Relaxed structures: amorphous Ge92Si8 oxide

A learned potential made each cell by melting and quenching, and DFT then relaxed it at 0 K.

A cell of the glass, with its volume free (Ge31O68Si3), relaxed in r2SCAN+rVV10:
102
Lattice="11.7013 0 0 0 11.7013 0 0 0 11.7013" pbc="T T T"
O 7.826 4.975 0.011
O 0.33 0.268 0.232
O 4.962 4.775 0.164
Ge 11.551 10.276 0.173
Ge 4.334 0.6 0.52
O 10.073 3.139 0.628
O 3.277 1.943 0.871
O 2.043 4.588 0.937
Ge 6.409 5.427 0.899
O 6.023 7.09 1.138
Ge 9.059 1.871 1.289
O 7.896 9.65 1.427
O 11.687 9.389 1.66
O 9.416 7.234 1.91
O 5.089 0.05 1.98
O 10.199 0.806 2.072
O 3.402 6.858 2.063
Ge 2.164 5.683 2.309
O 4.713 9.096 2.404
O 7.931 2.38 2.52
O 6.57 4.796 2.527
O 0.416 6.118 2.456
Ge 5.176 7.427 2.697
Ge 8.315 8.452 2.669
O 9.559 4.558 2.764
Ge 10.412 6.101 2.833
Si 4.809 10.545 3.025
Ge 7.96 4.004 3.201
Ge 11.213 9.592 3.331
O 6.922 7.861 3.476
Ge 10.731 0.815 3.727
O 9.504 9.361 3.665
O 2.569 4.757 3.78
O 3.423 10.835 3.829
O 0.11 11.16 3.882
O 6.065 10.64 4.086
O 4.939 6.497 4.221
O 0.419 8.498 4.347
O 11.486 2.212 4.463
O 4.941 3.496 4.532
O 10.097 6.47 4.525
O 9.275 0.379 4.583
Ge 4.057 5.06 4.653
O 7.707 3.872 4.936
O 2.446 1.298 5.175
Ge 11.283 7.38 5.403
Ge 3.052 11.397 5.414
O 6.903 1.335 5.461
Ge 6.264 3.087 5.572
Ge 6.087 11.349 5.641
Ge 0.983 2.036 5.754
O 0.859 6.291 5.885
Ge 8.508 0.558 6.085
O 2.14 10.22 6.301
O 1.469 3.561 6.372
O 3.918 5.123 6.405
O 4.553 11.517 6.394
O 7.517 10.868 6.548
O 10.377 8.092 6.717
O 0.489 0.923 7.009
Ge 0.769 4.997 7.052
O 5.654 2.852 7.199
O 3.598 7.793 7.182
O 9.434 1.319 7.317
O 10.825 4.557 7.436
O 8.064 3.691 7.508
Ge 2.599 9.151 7.61
Ge 3.441 6.13 7.736
Ge 10.854 0.549 8.043
O 10.552 10.545 7.993
O 1.072 8.485 8.063
Ge 11.096 8.89 8.092
Ge 9.333 4.579 8.318
O 1.855 5.56 8.306
Ge 6.858 2.849 8.492
O 8.778 6.191 8.72
O 3.333 9.949 8.981
O 7.264 1.273 9.136
O 4.517 5.934 9.108
O 10.982 1.186 9.638
O 10.64 8.179 9.594
O 1.819 0.496 9.771
O 9.408 3.604 9.768
O 6.261 3.812 9.777
Ge 9.422 7.069 10.107
O 3.32 3.52 10.153
Ge 4.725 4.546 10.151
Ge 2.435 10.632 10.308
Si 7.074 0.631 10.64
Si 0.589 1.182 10.613
O 7.257 10.719 10.555
O 8.144 8.024 10.8
O 1.058 9.624 10.757
O 5.582 1.078 11.102
O 0.935 2.68 11.056
O 10.302 5.907 11.127
O 9.94 10.298 11.221
Ge 9.427 4.395 11.329
Ge 8.322 9.65 11.449
O 8.202 1.17 11.669
Ge 2.476 3.235 11.679
O 3.501 10.871 11.655

A cell of the glass, with its volume free (Ge31O66Si2), relaxed in r2SCAN+rVV10:
99
Lattice="11.8863 0 0 0 11.8863 0 0 0 11.8863" pbc="T T T"
O 2.63 5.303 0.021
Ge 2.391 8.373 0.003
Ge 11.205 7.308 0.066
O 7.71 8.535 0.136
O 11.294 1.651 0.166
Ge 5.267 0.917 0.363
O 1.032 7.366 0.424
Ge 10.779 4.186 0.524
O 1.893 9.967 0.521
O 10.508 8.776 0.667
O 2.133 0.98 0.789
O 3.862 7.83 0.767
Ge 8.971 9.598 0.752
O 10.659 5.887 0.935
O 4.435 11.358 0.945
Ge 0.7 1.815 1.309
O 0.578 3.689 1.298
Ge 2.72 11.28 1.274
O 9.523 3.396 1.444
Ge 2.15 4.623 1.54
O 5.565 1.829 1.856
O 3.175 3.291 1.888
Ge 4.347 7.624 2.419
O 8.364 9.949 2.378
O 7.407 4.855 2.632
O 4.694 5.908 2.581
O 5.906 8.409 2.622
Ge 4.389 2.574 2.926
O 8.807 7.322 2.92
O 0.584 1.569 3.025
Ge 8.922 4.03 2.962
O 1.802 5.507 2.963
O 2.3 11.131 2.981
O 11.677 7.539 3.172
Ge 7.591 8.589 3.159
O 2.849 8.082 3.299
Ge 5.955 5.163 3.549
O 10.246 5.02 3.565
Ge 1.434 7.072 3.645
Ge 1.931 0.738 3.833
Ge 10.215 6.758 3.811
O 3.457 1.577 4.013
O 8.647 2.661 4.033
O 5.233 3.648 4.017
O 6.333 6.205 4.9
O 7.422 8.669 4.893
O 1.216 0.482 5.394
O 1.27 6.769 5.364
O 4.845 8.381 5.396
O 10.164 7.011 5.564
Si 6.306 7.692 5.564
Ge 8.506 2.889 5.755
O 0.697 9.571 5.812
O 3.351 10.636 5.929
O 8.894 4.589 5.991
Ge 1.659 10.963 6.301
O 6.854 2.832 6.353
Ge 1.104 8.034 6.57
O 9.44 1.74 6.685
Ge 3.976 9.182 6.672
Ge 9.797 5.813 6.813
O 6.537 7.632 7.139
O 2.699 8.159 7.28
O 11.125 5.184 7.78
O 0.019 7.769 7.89
Ge 6.747 3.382 8.025
O 1.502 11.19 8.003
O 8.848 6.524 8.106
O 6.241 5.041 8.175
O 4.77 9.576 8.188
Ge 7.126 6.532 8.335
Ge 9.437 1.967 8.443
O 2.971 1.468 8.65
O 5.69 2.239 8.781
O 11.106 2.152 8.805
O 8.357 3.328 8.756
Ge 11.788 6.355 8.927
Si 2.092 0.206 9.223
O 8.805 0.611 9.324
O 1.484 5.794 9.376
O 3.764 4.136 9.516
Ge 4.135 2.413 9.551
Ge 3.937 9.637 9.731
O 7.588 10.114 9.674
O 6.694 7.222 9.863
O 3.19 11.182 10.04
O 0.859 0.616 10.144
O 2.736 8.411 10.169
Ge 2.283 4.586 10.322
O 10.864 7.008 10.263
Ge -0.001 2.195 10.386
Ge 8.018 11.586 10.547
O 1.561 3.037 10.609
Ge 6.795 8.813 10.553
O 10.953 3.864 10.735
O 5.219 9.463 10.906
O 4.312 1.946 11.223
O 6.735 0.526 11.403
O 9.165 11.111 11.798

A cell of the glass, with its volume free (Ge30O66Si3), relaxed in r2SCAN+rVV10:
99
Lattice="11.6495 0 0 0 11.6495 0 0 0 11.6495" pbc="T T T"
O 5.449 7.023 0.218
O 2.633 11.331 0.184
O 8.168 5.031 0.281
O 1.042 6.062 0.302
O 10.601 7.954 0.287
O 2.168 2.604 0.392
Ge 1.573 0.982 0.675
O 3.67 4.988 0.824
O 6.601 2.704 0.882
Ge 4.096 10.695 0.874
O 3.84 9.087 1.525
Ge 2.783 3.722 1.602
Ge 5.239 8.03 1.616
O 6.782 8.885 1.71
O 10.572 4.877 1.762
Ge 8.87 5.135 1.892
Ge 0.441 5.704 1.913
Ge 11.018 8.548 1.903
O 0.427 9.937 1.919
O 4.687 0.122 2.099
O 1.438 0.82 2.416
Ge 6.78 3.178 2.573
O 1.574 4.558 2.578
O 8.367 6.641 2.623
O 9.555 9.16 2.629
O 3.763 2.849 2.736
O 5.862 4.672 2.744
O 0.16 7.221 2.775
Ge 8.026 8.352 2.817
O 8.414 3.73 2.865
O 5.008 7.231 3.156
Ge 0.775 11.059 3.219
Ge 4.543 1.384 3.28
O 6.229 1.854 3.547
O 11.021 0.02 4.015
Ge 5.581 5.832 3.997
O 1.899 10.329 4.31
O 7.479 8.921 4.391
O 4.479 9.623 4.355
O 3.735 0.88 4.743
O 7.045 6.161 4.952
O 4.36 5.476 5.215
Ge 6.015 9.481 5.176
Si 3.068 9.638 5.169
O 8.885 0.452 5.439
Si 10.486 0.22 5.528
O 2.604 8.126 5.567
O 6.232 11.152 5.705
O 5.063 2.933 5.923
O 11.15 1.52 6.216
Ge 3.655 1.894 6.188
O 2.055 2.63 6.212
O 10.806 10.481 6.296
O 5.778 8.289 6.467
Ge 4.894 4.531 6.617
Ge 6.801 6.844 6.562
O 3.27 10.44 6.571
Ge 7.668 11.627 6.586
Si 1.898 7.639 6.94
O 0.322 8.043 6.923
Ge 0.605 2.447 7.177
O 2.103 6.06 7.25
O 6.11 5.49 7.441
O 8.243 10.18 7.358
O 8.195 7.303 7.498
O 11.467 3.986 7.607
Ge 11.189 9.453 7.615
O 3.93 1.144 7.738
O 7.46 1.297 7.718
O 3.837 4.11 7.933
Ge 4.014 11.081 8.002
O 2.625 8.334 8.214
Ge 8.349 8.798 8.402
O 5.66 10.661 8.414
O 0.63 10.366 8.628
O 0.881 1.631 8.72
Ge 2.854 5.336 8.669
O 10.048 8.848 8.8
O 9.839 0.929 9.273
Ge 8.136 1.355 9.338
Ge 0.006 4.559 9.283
Ge 1.931 9.457 9.354
O 3.191 10.641 9.484
O 1.715 4.455 9.633
O 11.193 6.247 9.581
O 3.721 6.332 9.817
O 7.334 8.981 9.816
Ge 11.271 1.68 9.951
O 7.939 2.965 9.953
Ge 6.377 10.452 10.012
O 10.904 3.374 10.342
O 7.362 0.195 10.39
O 5.733 4.527 10.5
O 1.363 8.492 10.684
Ge 0.191 7.202 10.927
Ge 7.124 3.793 11.249
Ge 4.604 5.671 11.181
O 5.313 10.276 11.348
O 0.111 0.796 11.38

A cell of the glass, with its volume free (Ge31O68Si3), relaxed in r2SCAN+rVV10:
102
Lattice="11.874 0 0 0 11.874 0 0 0 11.874" pbc="T T T"
Ge 4.189 3.059 0.391
O 10.103 4.73 0.42
Ge 7.909 8.301 0.498
O 6.273 7.738 0.619
Ge 0.36 8.833 0.569
Ge 8.528 3.921 0.815
O 11.055 7.369 0.761
O 2.765 2.162 0.924
Ge 2.689 0.416 0.963
O 1.567 5.446 1.085
O 11.043 9.967 1.133
Ge 11.31 11.719 1.179
O 9.274 2.473 1.422
O 1.825 8.67 1.439
O 1.155 11.716 1.504
O 4.924 3.564 1.901
O 0.313 2.965 2.024
O 3.952 11.736 2.036
O 7.487 4.445 2.144
O 8.714 8.567 2.055
O 4.064 7.132 2.256
Ge 5.666 7.801 2.254
Ge 1.208 4.419 2.45
Ge 10.08 7.586 2.429
O 5.701 9.53 2.434
Ge 10.602 2.383 2.546
O 10.705 0.631 2.631
O 9.437 6.02 2.848
Ge 2.684 8.055 2.837
Ge 4.476 10.525 3.179
O 0.013 5.3 3.416
O 6.717 6.974 3.401
Ge 4.269 3.688 3.491
O 2.585 4.183 3.481
O 11.316 8.146 3.486
Ge 7.003 5.256 3.597
O 1.882 6.847 3.728
O 3.164 9.484 3.729
O 10.126 3.249 4.013
Ge 10.152 5.004 4.149
O 5.51 4.659 4.297
O 4.171 2.233 4.451
Ge 0.292 6.924 4.528
O 5.398 11.095 4.521
O 8.302 5.002 4.92
O 10.768 6.087 5.392
O 0.97 7.751 5.917
Ge 3.499 1.996 6.039
O 3.436 0.251 6.23
Ge 5.036 11.417 6.183
O 1.823 2.436 6.258
O 6.127 0.863 6.477
Ge 8.369 4.563 6.723
O 8.548 1.303 6.949
O 7.04 3.462 6.907
O 11.315 1.257 7.015
O 9.887 3.764 7.06
O 5.147 9.978 7.195
Si 7.056 1.85 7.335
O 4.445 2.788 7.277
Ge 0.516 7.316 7.523
Ge 0.962 1.793 7.65
Ge 9.924 2.078 7.648
O 8.373 6.06 7.625
O 10.763 7.957 7.678
O 0.558 5.605 7.837
O 1.813 8.026 8.444
O 2.955 4.748 8.545
Ge 9.456 7.151 8.491
O 1.611 0.48 8.615
O 0.69 3.168 8.69
O 4.399 0.016 8.945
O 6.847 1.693 8.917
Ge 4.169 3.513 8.856
Si 1.35 4.632 8.853
O 8.352 8.41 8.949
Ge 4.882 10.213 8.931
O 9.925 2.076 9.401
O 9.129 11.255 9.4
O 5.648 3.892 9.634
Ge 2.981 0.68 9.695
O 10.444 6.359 9.772
Ge 8.091 9.918 9.791
O 6.376 10.131 9.781
O 3.217 2.393 9.884
O 3.777 9.241 9.87
Ge 2.327 8.303 10.066
O 1.158 5.058 10.422
Ge 9.339 0.801 10.474
Ge 6.701 2.549 10.483
O 0.843 8.999 10.785
O 2.775 6.982 11.114
O 7.872 1.29 11.238
O 7.619 3.926 11.224
O 2.776 11.685 11.192
O 10.733 0.501 11.545
O 3.61 4.533 11.515
Si 2.301 5.477 11.507
Ge 10.103 6.232 11.455
O 8.402 9.707 11.507
O 5.368 2.008 11.555
O 8.502 6.839 11.628

A cell of the glass, with its volume free (Ge31O66Si2), relaxed in r2SCAN+rVV10:
99
Lattice="11.8513 0 0 0 11.8513 0 0 0 11.8513" pbc="T T T"
O 10.072 3.883 0.137
Ge 6.34 3.376 0.225
Ge 4.711 8.073 0.298
O 11.317 8.74 0.287
Ge 4.04 11.056 0.386
O 7.269 1.926 0.557
O 4.687 3.108 0.732
O 10.48 6.428 0.832
O 3.156 0.651 0.931
O 5.696 11.403 0.85
O 6.995 4.803 0.993
O 3.792 9.412 0.99
Si 10.454 4.904 1.333
O 1.253 10.657 1.321
O 0.486 1.69 1.404
Si 10.559 7.92 1.447
O 4.938 6.965 1.631
O 9.055 8.513 1.58
Ge 3.728 2.117 1.787
O 0.067 4.523 1.912
Ge 0.665 0.168 2.268
O 2.506 3.22 2.427
Ge 0.764 3.047 2.479
O 9.361 4.812 2.54
O 8.234 11.207 2.485
Ge 7.631 5.056 2.597
O 6.48 9.148 2.63
Ge 8.181 9.473 2.737
O 10.898 11.559 2.741
O 11.328 7.899 2.876
Ge 5.805 7.586 3.017
O 4.462 1.467 3.255
O 8.799 1.929 3.318
O 7.21 6.591 3.311
Ge 9.398 0.31 3.386
O 1.755 0.368 3.629
O 4.084 10.532 3.623
O 6.992 3.923 3.749
O 1.998 8.573 3.751
O 11.749 2.446 3.919
Ge 3.46 0.265 4.047
Ge 0.34 8.489 4.269
O 8.83 9.073 4.326
O 4.697 7.791 4.353
Ge 3.518 9.083 4.449
Ge 8.105 2.893 4.614
O 0.172 4.895 4.91
O 11.508 9.961 4.923
O 9.39 11.77 5.112
Ge 11.176 3.408 5.27
O 9.455 3.68 5.394
Ge 9.812 10.081 5.377
O 0.173 7.537 5.729
O 3.562 0.523 5.778
O 7.037 2.277 5.851
O 2.521 5.874 6.15
Ge 0.767 5.981 6.146
O 3.304 9.498 6.131
O 4.592 3.98 6.361
O 11.623 2.737 6.837
Ge 3.574 11.045 6.918
Ge 6.034 3.188 6.975
O 9.422 9.551 6.975
Ge 3.325 4.773 7.266
O 6.907 4.509 7.745
O 0.152 5.446 7.711
O 5.094 10.949 7.787
O 2.245 3.548 7.94
O 5.49 1.906 8.008
O 7.715 11.719 8.02
Ge 0.505 3.746 8.085
O 2.315 11.225 8.12
Ge 8.738 10.332 8.365
Ge 6.095 0.349 8.493
O 3.853 5.724 8.632
O 5.49 8.005 8.707
O 2.731 8.534 8.781
Ge 3.939 7.355 9.218
O 10.099 10.993 9.24
O 9.158 4.327 9.333
O 8.064 9.071 9.342
Ge 7.459 4.754 9.385
Ge 2.471 10.133 9.483
O 11.797 3.35 9.691
Ge 6.818 7.997 9.847
O 7.46 6.384 9.992
O 5.971 0.555 10.213
O 9.463 1.75 10.272
Ge 10.165 3.339 10.342
O 0.943 10.033 10.266
O 6.416 3.741 10.37
O 3.727 10.783 10.52
Ge 9.755 0.087 10.664
O 3.819 7.156 10.962
O 6.24 8.574 11.411
O 8.307 11.296 11.418
Ge 6.861 0.364 11.702
O 11.073 11.67 11.749
Ge 0.227 10.239 11.812

A cell of the glass, with its volume free (Ge30O66Si3), relaxed in r2SCAN+rVV10:
99
Lattice="11.706 0 0 0 11.706 0 0 0 11.706" pbc="T T T"
O 7.185 2.015 0.069
O 3.671 6.293 0.119
O 4.132 1.006 0.228
O 10.423 6.257 0.18
O 10.014 1.219 0.271
O 7.931 10.98 0.255
O 10.382 9.014 0.52
Ge 0.394 9.271 0.458
Ge 8.374 0.884 0.746
O 0.443 2.814 0.688
O 7.909 7.437 0.683
O 3.603 9.798 0.66
Ge 6.592 3.417 0.964
Ge 9.618 7.533 1.079
Si 0.924 4.271 1.219
Ge 4.385 1.493 1.874
O 5.134 3.065 1.87
O 7.838 3.812 2.136
O 2.289 4.219 2.111
O 1.072 9.315 2.074
O 11.412 4.773 2.186
Ge 2.817 9.443 2.175
O 5.483 0.221 2.419
O 8.411 1.004 2.497
O 3.444 7.897 2.683
O 2.928 1.645 2.827
O 9.92 7.482 2.797
Ge 8.262 2.555 3.307
O 3.184 10.617 3.397
Ge 2.418 3.17 3.526
Ge 11.139 4.079 3.765
Ge 4.837 11.052 3.791
O 9.721 3.128 4.026
O 5.721 9.569 4.082
O 9.978 10.213 4.144
O 0.809 3.076 4.224
Ge 9.794 8.452 4.245
Ge 3.27 7.335 4.318
O 1.719 6.504 4.39
O 7.01 2.247 4.479
O 4.562 6.173 4.483
O 3.509 3.538 4.84
O 10.798 5.418 4.805
O 8.19 8.141 4.909
O 4.572 0.615 4.956
O 11.119 8.068 5.331
Ge 0.275 6.555 5.379
Ge 6.902 9.241 5.371
O 9.773 1.065 5.523
O 7.59 10.868 5.548
Ge 9.341 11.08 5.529
Ge 4.38 4.851 5.602
O 3.292 8.577 5.567
Ge 6.738 2.782 6.123
O 5.94 4.322 6.127
Si 4.744 0.466 6.553
O 5.989 8.245 6.559
Ge 4.438 9.065 6.809
O 5.261 10.642 6.754
Ge 9.748 2.224 6.872
O 8.254 3.126 6.903
O 11.057 3.375 6.917
O 5.78 1.617 7.027
O 3.599 5.567 6.996
O 0.716 5.992 6.956
O 9.784 10.367 7.082
O 3.327 0.518 7.351
Ge 0.168 4.597 7.869
O 3.352 9.336 8.161
O 9.809 1.273 8.324
O 1.694 3.896 8.425
Ge 2.708 10.97 8.416
O 0.962 11.068 8.452
Ge 9.368 11.29 8.514
Ge 2.997 5.071 8.556
O 7.698 11.327 9.033
O 11.016 5.458 9.114
O 2.352 6.505 9.337
O 4.318 4.531 9.602
O 10.337 10.745 9.846
O 8.431 5.897 9.971
O 7.893 8.809 9.989
O 3.004 11.431 10.048
Ge 0.21 11.514 9.988
O 0.144 1.549 10.164
O 5.843 6.996 10.236
Ge 7.266 10.383 10.447
Ge 9.988 5.278 10.498
O 5.534 10.413 10.524
Ge 7.518 7.233 10.662
Ge 4.958 5.609 10.845
O 10.078 3.57 10.87
Ge 2.097 6.557 11.069
Si 11.018 2.316 11.337
O 1.294 8.067 11.267
Ge 4.13 11.08 11.309
O 0.783 10.826 11.491
O 1.142 5.199 11.623
O 6.258 4.799 11.69
